Relaxed point defects in NaMgSb (F-43m)

Each is one defect in a periodic cell, named by the atoms that it adds and removes. Nearby atoms may have rearranged, and its site needn't be the most stable one. Unless it was free, the lattice is the bulk crystal's, which may come from another functional.

One interstitial H atom (HMg3Na3Sb3, net moment 1 μB), relaxed in r2SCAN+rVV10 with the lattice free:
10
Lattice="-3.4162 -0.0003 -3.4169 -6.9676 0.2539 0.1354 17.0382 10.1104 0.0438" pbc="T T T"
H -8.023 0.657 -2.544
Sb 12.054 8.466 -2.114
Sb 1.476 5.432 -1.785
Sb -2.187 2.199 -1.536
Na -6.723 0.528 -0.417
Mg 10.227 6.938 -0.287
Mg 13.665 10.022 -0.308
Na 6.732 6.94 -0.208
Na 3.052 3.668 0.057
Mg -0.378 3.852 0.071
